Relaxed crystal structures

SrFe4O7 (P-31c), relaxed in r2SCAN+U:
{"group": "P-31c", "cell": {"a": 5.148, "c": 13.503}, "sites": [["Sr", "2c", "1/3", "2/3", 0.25], ["Fe", "4e", 0, 0, 0.115], ["Fe", "4f", "1/3", "2/3", 0.9907], ["O", "2a", 0, 0, 0.25], ["O", "12i", 0.3486, -0.0123, 0.0847]]}

Fe17O24 (Pm), relaxed in r2SCAN+U:
{"group": "Pm", "cell": {"a": 8.403, "b": 5.914, "c": 9.02, "beta": 90.37}, "sites": [["Fe", "1a", 0.874, 0, 0], ["Fe", "1b", 0.1226, 0.5, -0.0022], ["Fe", "2c", 0.5013, 0.2503, -0.0032], ["Fe", "1a", 0.631, 0, 0.322], ["Fe", "1a", 0.6287, 0, 0.6725], ["Fe", "1b", 0.3713, 0.5, 0.3282], ["Fe", "1b", 0.3667, 0.5, 0.6711], ["Fe", "1a", 0.2483, 0, 0.1639], ["Fe", "1a", 0.2414, 0, 0.8338], ["Fe", "1b", 0.7473, 0.5, 0.1742], ["Fe", "1b", 0.7488, 0.5, 0.82], ["Fe", "2c", 0.9957, 0.2539, 0.3365], ["Fe", "2c", 0.9934, 0.258, 0.6598], ["Fe", "1a", 0.2754, 0, 0.4915], ["O", "2c", 0.7431, 0.2662, -0.0011], ["O", "2c", 0.2591, 0.2465, 0.9903], ["O", "1a", 0.0072, 0, 0.1724], ["O", "1a", 0.0094, 0, 0.8345], ["O", "1b", 0.9968, 0.5, 0.1745], ["O", "1b", 0.9921, 0.5, 0.8291], ["O", "1a", 0.4927, 0, 0.1537], ["O", "1a", 0.4875, 0, 0.8386], ["O", "1b", 0.5082, 0.5, 0.158], ["O", "1b", 0.5092, 0.5, 0.8378], ["O", "2c", 0.7651, 0.2483, 0.3107], ["O", "2c", 0.762, 0.2477, 0.6849], ["O", "2c", 0.24, 0.2388, 0.3347], ["O", "2c", 0.2382, 0.2282, 0.666], ["O", "1a", 0.0173, 0, 0.4888], ["O", "1b", 0.0017, 0.5, 0.4875], ["O", "1a", 0.506, 0, 0.4935], ["O", "1b", 0.4748, 0.5, 0.502]]}

SrFe4O7 (P-31m), relaxed in r2SCAN+U:
{"group": "P-31m", "cell": {"a": 5.233, "c": 13.513}, "sites": [["Sr", "2c", "1/3", "2/3", 0], ["Fe", "2e", 0, 0, 0.1421], ["Fe", "2e", 0, 0, 0.369], ["Fe", "4h", "1/3", "2/3", 0.2415], ["O", "1a", 0, 0, 0], ["O", "1b", 0, 0, 0.5], ["O", "6k", 0.3228, 0, 0.3033], ["O", "6k", 0.3682, 0, 0.8578]]}

SrFe4O7 (P63/m), relaxed in r2SCAN+U:
{"group": "P6_3/m", "cell": {"a": 5.149, "c": 13.497}, "sites": [["Sr", "2c", "1/3", "2/3", 0.25], ["Fe", "4e", 0, 0, 0.115], ["Fe", "4f", "1/3", "2/3", 0.9907], ["O", "2a", 0, 0, 0.25], ["O", "12i", 0.3486, -0.0123, 0.0847]]}

SrFe4O7 (P-31c), relaxed in r2SCANh:
{"group": "P-31c", "cell": {"a": 5.118, "c": 13.462}, "sites": [["Sr", "2c", "1/3", "2/3", 0.25], ["Fe", "4e", 0, 0, 0.1154], ["Fe", "4f", "1/3", "2/3", 0.99], ["O", "2a", 0, 0, 0.25], ["O", "12i", 0.3482, -0.0116, 0.0845]]}

SrFe4O7 (C2/c), relaxed in r2SCAN+U:
{"group": "C2/c", "cell": {"a": 13.743, "b": 9.35, "c": 5.785, "beta": 106.2}, "sites": [["Sr", "4e", 0, 0.8133, 0.25], ["Fe", "8f", 0.1646, 0.0891, 0.297], ["Fe", "8f", 0.1199, 0.4432, 0.2557], ["O", "4e", 0, 0.5359, 0.25], ["O", "8f", 0.1127, 0.0439, 0.5527], ["O", "8f", 0.1158, 0.2585, 0.1482], ["O", "8f", 0.1914, 0.4372, 0.5879]]}
